Relaxed crystal structures

TaNb2C2 (C2/c), relaxed in r2SCAN:
{"group": "C2/c", "cell": {"a": 5.453, "b": 9.359, "c": 5.451, "beta": 110.22}, "sites": [["Ta", "4e", 0, 0.074, 0.25], ["Nb", "4e", 0, 0.749, 0.25], ["Nb", "4e", 0, 0.4244, 0.25], ["C", "8f", 0.2472, 0.0813, 0]]}

TbB2C2 (P4/mbm), relaxed in r2SCAN:
{"group": "P4/mbm", "cell": {"a": 5.339, "c": 3.598}, "sites": [["Tb", "2a", 0, 0, 0], ["B", "4h", 0.1366, 0.6366, 0.5], ["C", "4h", 0.3381, 0.8381, 0.5]]}

Y2BC2 (I4/mmm), relaxed in r2SCAN:
{"group": "I4/mmm", "cell": {"a": 3.619, "c": 11.04}, "sites": [["Y", "4e", 0, 0, 0.3512], ["B", "2a", 0, 0, 0], ["C", "4e", 0, 0, 0.1348]]}
